Relaxed surfaces of MnCo (Pm-3m)

Miller indices refer to the conventional cell with roughly a = 2.9 Å. A slab's termination, or an adsorbate's site, needn't be the most stable one. Unless it was free, the lattice is the bulk crystal's, which may come from another functional.

A (320) slab (26 Co and 26 Mn atoms, net moment 125.2 μB), relaxed in r2SCAN:
52
Lattice="2.8411 0 0 0 20.4873 0 0 0 24.5237" pbc="T T F"
Mn 0 20.322 7.168
Co 1.421 1.878 7.413
Co 1.421 11.887 7.627
Mn 0 3.888 7.92
Mn 0 14.05 7.952
Co 1.421 5.92 8.189
Co 1.421 16.103 8.278
Mn 0 7.929 8.656
Mn 0 18.079 8.779
Co 1.421 9.97 9.001
Co 1.421 20.048 9.115
Mn 0 1.548 9.447
Mn 0 11.855 9.611
Co 1.421 3.525 9.855
Co 1.421 13.79 9.942
Mn 0 5.527 10.199
Mn 0 15.748 10.297
Co 1.421 7.496 10.605
Co 1.421 17.707 10.735
Mn 0 9.463 11.051
Mn 0 19.689 11.108
Co 1.421 1.181 11.451
Co 1.421 11.433 11.527
Mn 0 3.158 11.825
Mn 0 13.412 11.94
Co 1.421 5.113 12.209
Co 1.421 15.374 12.314
Mn 0 7.075 12.584
Mn 0 17.33 12.698
Co 1.421 9.055 12.997
Co 1.421 19.307 13.073
Mn 0 0.799 13.415
Mn 0 11.024 13.473
Co 1.421 2.78 13.788
Co 1.421 12.991 13.918
Mn 0 4.739 14.227
Mn 0 14.96 14.324
Co 1.421 6.697 14.582
Co 1.421 16.962 14.669
Mn 0 8.632 14.913
Mn 0 18.939 15.077
Co 1.421 0.44 15.409
Co 1.421 10.517 15.523
Mn 0 2.408 15.745
Mn 0 12.559 15.868
Co 1.421 4.384 16.246
Co 1.421 14.567 16.335
Mn 0 6.438 16.571
Mn 0 16.6 16.604
Co 1.421 8.601 16.897
Co 1.421 18.609 17.11
Mn 0 0.165 17.356

A (210) slab (8 Co and 8 Mn atoms, net moment 38.5 μB), relaxed in r2SCAN with the first 6 atoms held:
16
Lattice="2.8411 0 0 0 6.3529 0 0 0 23.8093" pbc="T T F"
Co 1.421 3.176 10.316
Mn 0 5.082 10.952
Co 1.421 0.635 11.587
Mn 0 2.541 12.222
Co 1.421 4.447 12.858
Mn 0 0 13.493
Mn 0 6.265 7.146
Co 1.421 1.895 7.68
Mn 0 3.804 8.425
Co 1.421 5.711 9.033
Mn 0 1.281 9.644
Co 1.421 1.901 14.154
Mn 0 3.803 14.717
Co 1.421 5.647 15.505
Mn 0 1.349 16.101
Co 1.421 3.53 16.648

A (320) slab (13 Co and 13 Mn atoms, net moment 62.6 μB), relaxed in r2SCAN with the first 10 atoms held:
26
Lattice="2.8411 0 0 0 10.2437 0 0 0 24.1297" pbc="T T F"
Mn 0 5.516 10.292
Co 1.421 7.486 10.686
Mn 0 9.456 11.08
Co 1.421 1.182 11.474
Mn 0 3.152 11.868
Co 1.421 5.122 12.262
Mn 0 7.092 12.656
Co 1.421 9.062 13.05
Mn 0 0.788 13.444
Co 1.421 2.758 13.838
Mn 0 10.128 7.149
Co 1.421 1.919 7.431
Mn 0 3.909 7.969
Co 1.421 5.921 8.266
Mn 0 7.879 8.748
Co 1.421 9.837 9.093
Mn 0 1.567 9.468
Co 1.421 3.537 9.898
Mn 0 4.726 14.282
Co 1.421 6.704 14.636
Mn 0 8.65 14.964
Co 1.421 0.307 15.516
Mn 0 2.363 15.81
Co 1.421 4.38 16.292
Mn 0 6.445 16.623
Co 1.421 8.634 16.93

A (221) slab (11 Co and 11 Mn atoms, net moment 53.6 μB), relaxed in r2SCAN with the first 8 atoms held:
22
Lattice="4.0179 0 0 2.0089 6.0268 0 0 0 24.2238" pbc="T T F"
Co 4.018 3.348 10.455
Mn 2.009 4.688 10.928
Co 2.009 0 11.402
Mn 4.018 1.339 11.875
Co 2.009 2.679 12.349
Mn 4.018 4.018 12.822
Co 2.009 5.357 13.296
Mn 2.009 0.67 13.769
Mn 2.009 5.961 7.134
Co 2.009 1.44 7.549
Mn 4.018 2.693 8.095
Co 2.009 3.969 8.533
Mn 4.018 5.371 9.045
Co 4.018 0.659 9.475
Mn 2.009 2 9.972
Co 4.018 2.029 14.247
Mn 2.009 3.328 14.726
Co 4.018 4.692 15.421
Mn 4.018 0.049 15.565
Co 2.009 1.274 16.185
Mn 4.018 2.589 16.684
Co 2.009 4.047 16.96

A (221) slab (22 Co and 22 Mn atoms, net moment 104.7 μB), relaxed in r2SCAN:
44
Lattice="4.0179 0 0 0 12.0537 0 0 0 24.6973" pbc="T T F"
Co 0 0.585 7.222
Mn 2.009 1.967 7.595
Mn 0 8.034 7.61
Co 0 3.36 8.019
Co 2.009 9.528 8.068
Mn 2.009 4.7 8.559
Mn 0 10.703 8.657
Co 2.009 11.989 8.91
Co 0 5.996 9.003
Mn 0 1.333 9.466
Mn 2.009 7.385 9.519
Co 2.009 2.666 9.954
Co 0 8.691 9.979
Mn 0 4.006 10.42
Mn 2.009 10.04 10.48
Co 2.009 5.359 10.92
Co 0 11.387 10.947
Mn 2.009 0.666 11.383
Mn 0 6.686 11.396
Co 0 1.999 11.851
Co 2.009 8.036 11.887
Mn 2.009 3.35 12.328
Mn 0 9.373 12.369
Co 0 4.687 12.811
Co 2.009 10.724 12.846
Mn 0 0.004 13.314
Mn 2.009 6.037 13.302
Co 2.009 1.336 13.75
Co 0 7.365 13.778
Mn 0 2.683 14.217
Mn 2.009 8.717 14.277
Co 2.009 4.033 14.718
Co 0 10.058 14.743
Mn 0 5.339 15.178
Mn 2.009 11.39 15.231
Co 2.009 6.728 15.694
Co 0 0.734 15.787
Mn 2.009 2.021 16.04
Mn 0 8.023 16.138
Co 0 3.195 16.63
Co 2.009 9.364 16.678
Mn 2.009 4.69 17.088
Mn 0 10.757 17.102
Co 2.009 0.084 17.476

A (211) slab (9 Co and 9 Mn atoms, net moment 41.1 μB), relaxed in r2SCAN:
18
Lattice="4.0179 0 0 0 4.9209 0 0 0 23.5589" pbc="T T F"
Mn 0 1.572 7.148
Co 0 4.009 7.194
Co 2.009 2.501 8.25
Mn 2.009 0.005 8.33
Co 0 0.819 9.472
Mn 0 3.274 9.45
Mn 2.009 1.651 10.61
Co 2.009 4.102 10.632
Mn 0 0 11.779
Co 0 2.46 11.779
Co 2.009 0.819 12.927
Mn 2.009 3.27 12.949
Mn 0 1.647 14.109
Co 0 4.102 14.087
Mn 2.009 4.916 15.229
Co 2.009 2.42 15.309
Co 0 0.912 16.365
Mn 0 3.349 16.411

A (111) slab (7 Co and 7 Mn atoms, net moment 33.4 μB), relaxed in r2SCAN with the first 6 atoms held:
14
Lattice="4.0179 0 0 2.0089 3.4796 0 0 0 24.942" pbc="T T F"
Mn 2.009 1.16 10.421
Co 4.018 2.32 11.241
Mn 0 0 12.061
Co 2.009 1.16 12.881
Mn 4.018 2.32 13.701
Co 0 0 14.521
Mn 0 0 7.068
Co 2.009 1.16 7.942
Mn 4.018 2.32 8.819
Co 0 0 9.564
Mn 2.009 1.16 15.332
Co 4.018 2.32 16.31
Mn 0 0 16.943
Co 2.009 1.16 17.672

A (311) slab (24 Co and 24 Mn atoms, net moment 116.4 μB), relaxed in r2SCAN:
48
Lattice="6.9592 0 0 -2.3197 7.6937 0 0 0 24.5594" pbc="T T F"
Co 0.559 0.191 7.177
Mn 3.268 0.998 7.424
Mn 2.185 4.842 7.47
Co 5.655 1.588 7.997
Co 4.488 5.665 8
Mn 1.094 2.426 8.395
Mn -0.042 6.283 8.373
Co 2.436 7.056 8.641
Co 3.551 3.141 8.675
Mn -1.152 3.853 9.265
Mn 0.002 0.001 9.427
Co 2.313 0.689 9.662
Co 1.159 4.55 9.664
Mn 4.621 1.406 10.138
Mn 3.473 5.227 10.12
Co -0.006 2.113 10.576
Co -1.147 5.933 10.566
Mn 2.333 2.8 10.962
Mn 1.177 6.649 10.958
Co 4.641 3.494 11.424
Co 3.468 7.345 11.46
Mn 0.013 4.196 11.838
Mn 1.174 0.357 11.863
Co 3.48 1.048 12.284
Co 2.32 4.897 12.275
Mn 5.787 1.75 12.721
Mn 4.626 5.588 12.696
Co 1.158 2.451 13.136
Co 0.011 6.294 13.099
Mn 3.466 3.145 13.598
Mn 2.303 6.99 13.601
Co 6.946 0.013 13.993
Co -1.154 3.832 13.983
Mn 2.326 0.718 14.439
Mn 1.179 4.539 14.422
Co 4.64 1.395 14.896
Co 3.487 5.256 14.897
Mn -1.162 5.944 15.132
Mn -0.007 2.093 15.294
Co 2.249 2.805 15.885
Co 1.043 6.583 15.919
Mn 4.705 3.519 16.165
Mn 3.522 7.355 16.187
Co 1.311 0.28 16.56
Co 0.144 4.357 16.563
Mn 3.614 1.103 17.089
Mn 2.531 4.947 17.136
Co -1.719 5.754 17.383
